Relaxed structures from a DFT study of an ordered monolayer of the carboxylic acid C5H10O2 (R-COOH → RCOO* + ½ H2, R = butyl) on bare Au(111)

They can include metastable forms, forms that only their symmetry keeps from distorting, and reference structures, such as a clean host or a free molecule. Many lattices were held, and may come from another functional. Learned potentials proposed many of the starting structures, and made any amorphous part.

A slab (20 Au, 10 C, 18 H and 4 O atoms), relaxed in rev-vdW-DF2 with the first 10 atoms held:
52
Lattice="-1.4497 7.5328 0 -4.3491 -2.5109 0 0 0 36" pbc="T T F"
Au -4.349 -0.837 1
Au -1.45 -0.837 1
Au -2.899 1.674 1
Au -4.349 4.185 1
Au -1.45 4.185 1
Au -2.899 -1.674 3.367
Au -4.349 0.837 3.367
Au -1.45 0.837 3.367
Au -2.899 3.348 3.367
Au -1.45 5.859 3.367
Au -1.411 2.448 5.738
Au -4.299 2.486 5.716
Au -2.869 5.015 5.748
Au -2.876 -0.032 5.802
Au -5.745 4.982 5.769
Au -4.298 -0.891 8.145
Au -2.851 1.63 8.129
Au -4.257 4.109 8.123
Au -1.37 4.124 8.055
Au -2.817 6.609 8.133
O -4.488 -1.122 10.33
O -1.208 -0.643 10.313
O -3.107 1.833 10.345
O -4.006 3.939 10.353
C -0.679 0.37 10.871
C -3.535 2.893 10.905
C -0.645 0.349 12.393
C -3.494 2.886 12.425
H -4.649 1.067 12.583
H -3.245 6.076 12.618
H -0.616 1.391 12.748
H -2.536 2.439 12.733
H -5.461 4.936 12.655
H -1.264 5.053 12.744
H -2.742 0.01 12.775
H -3.519 3.926 12.787
C -1.772 -0.441 13.049
C -4.651 2.079 13.028
C -1.614 -0.504 14.57
C -4.524 1.995 14.552
H -3.555 1.532 14.805
H -1.359 2.699 14.842
H -2.09 6.569 14.815
H -4.249 5.227 14.888
H -1.564 0.521 14.981
H -4.482 3.017 14.971
H -2.282 4.2 15.03
H -3.714 -0.803 15.082
C -1.305 3.731 15.222
C -2.735 -1.272 15.264
H -1.166 3.678 16.314
H -2.582 -1.322 16.354

A slab (20 Au, 10 C, 18 H and 4 O atoms), relaxed in rev-vdW-DF2 with the first 10 atoms held:
52
Lattice="-1.4497 7.5328 0 -4.3491 -2.5109 0 0 0 36" pbc="T T F"
Au -4.349 -0.837 1
Au -1.45 -0.837 1
Au -2.899 1.674 1
Au -4.349 4.185 1
Au -1.45 4.185 1
Au -2.899 -1.674 3.367
Au -4.349 0.837 3.367
Au -1.45 0.837 3.367
Au -2.899 3.348 3.367
Au -1.45 5.859 3.367
Au -2.873 -0.053 5.721
Au -4.333 2.488 5.714
Au -1.396 2.493 5.756
Au -2.884 4.982 5.791
Au -1.441 7.49 5.795
Au -2.871 1.635 8.04
Au -4.35 -0.854 8.148
Au -1.483 -0.856 8.149
Au -4.357 4.1 8.117
Au -1.446 4.146 8.143
O -1.806 -0.879 10.344
O -4.202 3.728 10.305
O -1.031 4.275 10.338
O -4.096 -1.011 10.352
C -2.947 -1.044 10.893
C -4.641 2.661 10.851
H -3.257 1.782 12.17
C -4.161 2.416 12.276
C -2.89 -1.281 12.397
H -1.503 7.229 12.497
H -3.458 5.613 12.562
H -1.156 3.301 12.707
H -3.817 3.372 12.699
H -2.645 -0.309 12.865
H -0.637 1.291 12.949
C -4.123 -1.901 13.047
C -0.839 4.247 13.175
H -1.743 4.879 13.224
C -3.852 -2.213 14.524
H -3.77 0.848 14.538
C -4.667 1.492 14.59
H -4.415 4.661 14.592
H -2.402 6.221 14.781
H -3.569 -1.284 15.049
H -4.329 2.445 15.033
H -1.754 2.432 15.046
H -1.564 0.287 15.242
C -0.672 -0.359 15.252
C -1.365 3.357 15.496
H -2.222 4.033 15.655
H -1.874 6.968 16.306
H -0.953 3.104 16.486

A slab (20 Au, 10 C, 18 H and 4 O atoms), relaxed in rev-vdW-DF2 with the first 10 atoms held:
52
Lattice="-1.4497 7.5328 0 -4.3491 -2.5109 0 0 0 36" pbc="T T F"
Au -4.349 -0.837 1
Au -1.45 -0.837 1
Au -2.899 1.674 1
Au -4.349 4.185 1
Au -1.45 4.185 1
Au -2.899 -1.674 3.367
Au -4.349 0.837 3.367
Au -1.45 0.837 3.367
Au -2.899 3.348 3.367
Au -1.45 5.859 3.367
Au -2.857 -0.053 5.748
Au -4.331 2.485 5.744
Au -1.398 2.487 5.726
Au -5.757 4.981 5.776
Au -2.866 5.007 5.777
Au -4.304 -0.854 8.108
Au -2.847 1.629 8.055
Au -4.265 4.14 8.125
Au -1.386 4.168 8.119
Au -2.849 6.701 8.186
O -4.306 -1.052 10.288
O -3.989 3.861 10.327
O -1.699 3.895 10.299
O -1.188 -0.47 10.425
C -0.51 0.488 10.906
C -2.836 3.748 10.852
H -3.879 1.532 12.341
C -2.785 3.402 12.334
C -0.274 0.516 12.414
H -1.798 2.959 12.53
H -4.885 2.945 12.61
H -5.07 5.095 12.553
H -4.528 -0.941 12.72
C -3.905 2.508 12.862
H -2.796 4.366 12.875
H -2.855 6.279 12.861
H -2.3 0.233 13.112
C -1.307 -0.228 13.251
C -3.76 2.329 14.377
H -4.859 0.457 14.577
H -2.768 1.9 14.602
C -0.939 -0.259 14.735
H -3.76 3.326 14.856
H -1.494 4.415 14.867
H -1.397 6.802 14.85
C -4.844 1.468 15.015
H -0.822 0.773 15.113
H -3.562 5.502 15.229
C -1.965 -1 15.591
H -2.946 -0.501 15.559
H -4.685 1.359 16.101
H -3.1 6.474 16.645

A slab (12 Au, 5 C, 9 H and 2 O atoms), relaxed in rev-vdW-DF2 with the first 6 atoms held:
28
Lattice="0 5.0219 0 -4.3491 -2.5109 0 0 0 36" pbc="T T F"
Au -1.45 -0.837 1
Au -2.899 1.674 1
Au 0 1.674 1
Au -2.899 -1.674 3.367
Au -1.45 0.837 3.367
Au 0 3.348 3.367
Au -1.45 2.495 5.736
Au -2.919 0.01 5.768
Au -4.317 2.515 5.768
Au -4.348 -0.81 8.129
Au -1.444 -0.832 8.072
Au -2.889 1.698 8.173
O -0.278 1.561 10.325
O -2.569 1.564 10.398
C -1.406 1.452 10.905
H -1.498 -0.009 12.418
C -1.353 1.089 12.387
H -3.556 -1.43 12.484
H -2.234 1.527 12.884
H -4.29 0.061 13.074
C -0.049 1.47 13.081
C -4.314 -1.564 14.515
H -0.055 4.866 14.505
H -2.136 3.499 14.646
H -0.826 1.316 15.102
C -3.014 -1.157 15.206
H -2.93 -0.059 15.268
H -2.949 -1.558 16.23

A slab (12 Au, 5 C, 9 H and 2 O atoms), relaxed in rev-vdW-DF2 with the first 6 atoms held:
28
Lattice="0 5.0219 0 -4.3491 -2.5109 0 0 0 36" pbc="T T F"
Au -1.45 -0.837 1
Au -2.899 1.674 1
Au 0 1.674 1
Au -2.899 -1.674 3.367
Au -1.45 0.837 3.367
Au 0 3.348 3.367
Au -1.418 2.526 5.735
Au -2.883 -0.017 5.772
Au -0.003 0.027 5.77
Au -2.839 1.703 8.074
Au -1.37 4.213 8.135
Au -4.28 -0.796 8.179
O -1.404 3.906 10.323
O -0.277 1.91 10.41
C -0.94 2.872 10.911
H -2.188 0.878 12.348
C -1.237 2.821 12.406
H -2.123 3.454 12.571
H -0.524 0.84 12.925
H -0.393 3.32 12.92
C -1.461 1.423 12.98
C -1.966 1.506 14.423
H -2.895 2.107 14.441
H -2.975 -0.428 14.497
H -1.235 2.068 15.034
H -1.308 -0.456 15.113
C -2.229 0.148 15.068
H -2.607 0.259 16.097

A slab (12 Au, 5 C, 9 H and 2 O atoms), relaxed in rev-vdW-DF2 with the first 6 atoms held:
28
Lattice="0 5.0219 0 -4.3491 -2.5109 0 0 0 36" pbc="T T F"
Au -1.45 -0.837 1
Au -2.899 1.674 1
Au 0 1.674 1
Au -2.899 -1.674 3.367
Au -1.45 0.837 3.367
Au 0 3.348 3.367
Au -1.495 2.533 5.734
Au -2.905 0.029 5.768
Au -0.029 -0.015 5.773
Au -0.095 1.725 8.061
Au -1.583 -0.775 8.157
Au -3.023 1.749 8.177
O -1.409 3.83 10.338
O -2.512 1.821 10.374
C -1.727 2.703 10.85
H -0.075 1.841 11.782
C -0.988 2.359 12.139
H -2.108 0.578 12.63
H -0.653 3.303 12.594
H -3.667 2.457 13.047
C -1.743 1.489 13.137
C -2.901 2.224 13.809
H -1.031 1.161 13.916
H -2.538 3.198 14.19
H -3.851 0.433 14.625
C -3.514 1.427 14.96
H -0.032 4.455 15.403
H -2.773 1.271 15.762

A slab (28 Au, 10 C, 18 H and 4 O atoms), relaxed in rev-vdW-DF2 with the first 14 atoms held:
60
Lattice="-7.2484 2.5109 0 -5.7987 -5.0219 0 0 0 36" pbc="T T F"
Au -8.698 -3.348 1
Au -5.799 -3.348 1
Au -10.148 -0.837 1
Au -7.248 -0.837 1
Au -4.349 -0.837 1
Au -1.45 -0.837 1
Au -5.799 1.674 1
Au -7.248 -4.185 3.367
Au -11.598 -1.674 3.367
Au -8.698 -1.674 3.367
Au -5.799 -1.674 3.367
Au -2.899 -1.674 3.367
Au -7.248 0.837 3.367
Au -4.349 0.837 3.367
Au -10.127 -2.544 5.694
Au -5.776 -0.041 5.737
Au -7.245 2.48 5.744
Au -4.345 -2.557 5.795
Au -7.218 -2.543 5.76
Au -2.892 -0.073 5.765
Au -8.657 -0.028 5.779
Au -8.677 -3.394 8.08
Au -1.375 -0.951 8.147
Au -10.093 -0.943 8.145
Au -7.173 -0.937 8.14
Au -5.706 1.61 8.091
Au -5.733 -3.478 8.178
Au -4.283 -0.919 8.163
O -6.864 -0.615 10.332
O -1.577 -0.568 10.332
O -6.178 -3.641 10.396
O -4.588 -0.861 10.372
C -7.013 -4.49 10.86
C -5.734 -0.721 10.91
H -9.544 -3.505 11.081
H -8.301 -2.234 11.141
C -8.794 -3.021 11.737
H -11.239 -1.673 11.777
H -9.94 -0.475 11.896
C -7.738 -4.074 12.133
C -5.756 -0.67 12.432
C -10.467 -1.268 12.454
H -2.406 0.065 12.595
H -7.748 0.153 12.583
H -6.467 1.363 12.645
H -7.012 -3.638 12.84
H -6.031 -1.689 12.764
H -4.731 -0.485 12.789
C -9.5 -2.36 12.921
C -6.745 0.351 12.996
H -10.985 -0.795 13.306
H -10.038 -3.12 13.516
H -8.741 -1.923 13.598
C -6.788 0.333 14.524
H -8.8 1.145 14.723
H -0.265 -0.14 14.795
H -7.054 -0.685 14.867
H -5.778 0.535 14.926
C -7.781 1.344 15.094
H -7.81 1.31 16.194

A slab (28 Au, 10 C, 18 H and 4 O atoms), relaxed in rev-vdW-DF2 with the first 14 atoms held:
60
Lattice="-2.8994 10.0437 0 -4.3491 -2.5109 0 0 0 36" pbc="T T F"
Au -4.349 -0.837 1
Au -1.45 -0.837 1
Au -2.899 1.674 1
Au -4.349 4.185 1
Au -1.45 4.185 1
Au -5.799 6.696 1
Au -2.899 6.696 1
Au -2.899 -1.674 3.367
Au -4.349 0.837 3.367
Au -1.45 0.837 3.367
Au -5.799 3.348 3.367
Au -2.899 3.348 3.367
Au -4.349 5.859 3.367
Au -2.899 8.37 3.367
Au -4.336 -2.493 5.747
Au -4.36 2.541 5.729
Au -1.454 2.529 5.71
Au -2.868 0.005 5.755
Au -5.812 5.048 5.794
Au -2.931 5.048 5.779
Au -4.34 7.55 5.842
Au -4.374 -0.716 8.123
Au -2.908 1.748 8.147
Au -1.447 4.183 8.11
Au -5.84 6.802 8.15
Au -1.483 -0.707 8.171
Au -4.362 4.203 8.156
Au -2.904 6.708 8.181
O -6.124 6.851 10.345
O -1.167 -0.625 10.372
O -4.661 3.848 10.356
O -2.604 6.424 10.375
C -5.805 3.712 10.896
C -2.913 9.363 10.913
H -1.798 4.637 12.235
C -5.83 3.183 12.326
C -2.919 9.249 12.432
H -3.724 2.754 12.522
H -5.136 6.457 12.599
H -3.251 8.215 12.636
H -0.822 -0.14 12.815
H -2.298 6.202 12.864
H -5.678 8.09 12.98
C -4.512 3.283 13.087
H -4.196 4.34 13.138
C -5.934 7.024 13.113
H -4.939 1.648 14.434
C -4.62 2.704 14.499
C -5.963 6.668 14.6
H -6.191 5.592 14.711
H -2.5 2.262 14.763
H -3.809 6.454 14.853
H -5.419 3.231 15.053
H -6.795 7.206 15.093
C -3.311 2.803 15.28
C -4.654 6.988 15.318
H -4.431 8.066 15.274
H -2.995 3.853 15.388
H -3.408 2.376 16.29
H -4.689 6.694 16.379

A slab (28 Au, 10 C, 18 H and 4 O atoms), relaxed in rev-vdW-DF2 with the first 14 atoms held:
60
Lattice="-7.2484 2.5109 0 -5.7987 -5.0219 0 0 0 36" pbc="T T F"
Au -8.698 -3.348 1
Au -5.799 -3.348 1
Au -10.148 -0.837 1
Au -7.248 -0.837 1
Au -4.349 -0.837 1
Au -1.45 -0.837 1
Au -5.799 1.674 1
Au -7.248 -4.185 3.367
Au -11.598 -1.674 3.367
Au -8.698 -1.674 3.367
Au -5.799 -1.674 3.367
Au -2.899 -1.674 3.367
Au -7.248 0.837 3.367
Au -4.349 0.837 3.367
Au -10.116 -2.537 5.743
Au -8.691 -0.029 5.729
Au -5.763 -0.044 5.712
Au -7.223 -2.561 5.763
Au -4.312 -2.55 5.785
Au -13.016 -2.51 5.753
Au -2.884 -0.023 5.785
Au -8.61 -3.4 8.147
Au -7.166 -0.862 8.071
Au -4.256 -0.9 8.13
Au -1.359 -0.91 8.148
Au -5.755 1.599 8.093
Au -5.71 -3.447 8.194
Au -10.025 -0.907 8.157
O -8.934 -3.289 10.336
O -4.528 -1.003 10.323
O -5.906 -2.833 10.377
O -10.099 -1.318 10.383
C -5.413 -1.759 10.849
C -9.603 -2.368 10.907
H -7.686 -0.427 10.941
H -6.356 0.716 11.169
H -2.197 -1.251 11.613
C -6.965 -0.046 11.691
H -0.913 -0.03 11.744
C -6.036 -1.202 12.122
C -1.449 -0.819 12.3
C -9.814 -2.564 12.406
H -11.84 -1.836 12.547
H -6.597 -1.996 12.64
H -4.257 1.391 12.555
H -5.241 -0.828 12.789
H -10.614 -0.6 12.809
C -7.742 0.617 12.827
H -8.826 -2.417 12.883
C -10.864 -1.652 13.03
H -1.998 -0.328 13.123
H -8.31 -0.149 13.387
H -7.03 1.058 13.55
C -10.982 -1.85 14.542
H -5.82 -3.746 14.72
H -11.176 -2.916 14.762
H -4.649 -2.43 14.969
H -10.011 -1.615 15.019
C -4.837 -3.5 15.156
H -4.907 -3.643 16.245
